Relaxed structures from a DFT study of gaseous InH3(PMe3); name: trihydrido(trimethylphosphine)indium

They can include metastable forms and fragments. An ion may have rearranged or come apart. Learned potentials proposed many of the starting structures.

The neutral form of InH3(PMe3) (3 C, 12 H, 1 In and 1 P atoms, singlet), relaxed in ωB97X-D3(BJ):
17
pbc="F F F"
In -0.43 -0.187 -2.51
H -0.457 -1.92 -2.655
H -1.951 0.653 -2.588
H 0.982 0.649 -3.088
C -1.266 -0.765 1.099
P 0.01 0.003 0.059
C 1.559 -0.767 0.614
C 0.116 1.709 0.675
H -1.341 -1.833 0.846
H -2.237 -0.295 0.883
H -1.037 -0.658 2.17
H 1.544 -1.835 0.35
H 2.402 -0.297 0.087
H 1.7 -0.659 1.7
H 0.93 2.231 0.149
H 0.303 1.739 1.759
H -0.825 2.232 0.45

The cation of InH3(PMe3) (3 C, 12 H, 1 In and 1 P atoms, charge +1, doublet), relaxed in ωB97X-D3(BJ):
17
pbc="F F F"
In -1.096 0.747 -2.18
H -0.511 -1.814 -2.635
H -1.187 -1.895 -2.284
H 0.095 0.942 -3.424
C -1.128 -0.798 1.146
P -0.062 0.266 0.149
C 1.562 -0.523 0.089
C 0.138 1.809 1.069
H -1.244 -1.777 0.659
H -2.119 -0.336 1.256
H -0.685 -0.945 2.143
H 1.487 -1.498 -0.413
H 2.265 0.111 -0.471
H 1.946 -0.675 1.11
H 0.825 2.481 0.534
H 0.55 1.598 2.068
H -0.835 2.308 1.182

The anion of InH3(PMe3) (3 C, 12 H, 1 In and 1 P atoms, charge -1, doublet), relaxed in ωB97X-D3(BJ):
17
pbc="F F F"
In 0.21 -1.034 -2.927
H 0.107 -2.233 -1.607
H 0.819 -1.771 -4.429
H 1.249 0.321 -2.4
C -1.533 -0.516 1.079
P -0.283 0.665 1.728
C -0.289 1.903 0.368
C 1.255 -0.25 1.308
H -2.529 -0.046 1.105
H -1.563 -1.408 1.724
H -1.306 -0.832 0.048
H -1.249 2.442 0.37
H 0.513 2.638 0.54
H -0.135 1.433 -0.616
H 2.127 0.396 1.497
H 1.265 -0.571 0.255
H 1.342 -1.137 1.955

The neutral form of InH2(PMe3) (3 C, 11 H, 1 In and 1 P atoms, doublet), relaxed in ωB97X-D3(BJ):
16
pbc="F F F"
In -1.001 2.082 -1.482
H -0.225 3.386 -0.607
H -0.364 1.591 -3.038
C 1.682 -0.158 0.019
P -0.122 0.076 -0.049
C -0.609 0.162 1.699
C -0.743 -1.541 -0.602
H 2.064 -0.307 -1.001
H 2.147 0.751 0.428
H 1.956 -1.023 0.643
H -0.208 1.088 2.138
H -1.706 0.2 1.768
H -0.236 -0.704 2.267
H -0.365 -2.357 0.033
H -0.427 -1.71 -1.642
H -1.842 -1.535 -0.575

The cation of InH2(PMe3) (3 C, 11 H, 1 In and 1 P atoms, charge +1, singlet), relaxed in ωB97X-D3(BJ):
16
pbc="F F F"
In 2.181 -0.159 -1.407
H 2.126 0.986 -2.653
H 3.191 -1.379 -0.813
C -0.485 1.712 0.254
P 0.038 0.002 -0.001
C -1.332 -0.838 -0.831
C 0.202 -0.755 1.63
H 0.285 2.264 0.813
H -0.639 2.204 -0.718
H -1.426 1.736 0.824
H -2.246 -0.748 -0.224
H -1.512 -0.383 -1.816
H -1.098 -1.904 -0.965
H -0.749 -0.681 2.179
H 0.988 -0.243 2.205
H 0.478 -1.814 1.524

The anion of InH2(PMe3) (3 C, 11 H, 1 In and 1 P atoms, charge -1, singlet), relaxed in ωB97X-D3(BJ):
16
pbc="F F F"
In 0.752 2.505 -1.451
H -1.107 2.436 -1.772
H 1.105 0.963 -2.518
C 1.54 -0.783 0.361
P 0.104 0.309 0.032
C -0.655 0.375 1.709
C -1.037 -0.858 -0.797
H 2.037 -0.981 -0.601
H 2.254 -0.251 1.008
H 1.25 -1.735 0.836
H 0.009 0.943 2.379
H -1.609 0.92 1.641
H -0.836 -0.626 2.136
H -1.18 -1.793 -0.227
H -0.623 -1.074 -1.793
H -2.002 -0.351 -0.943
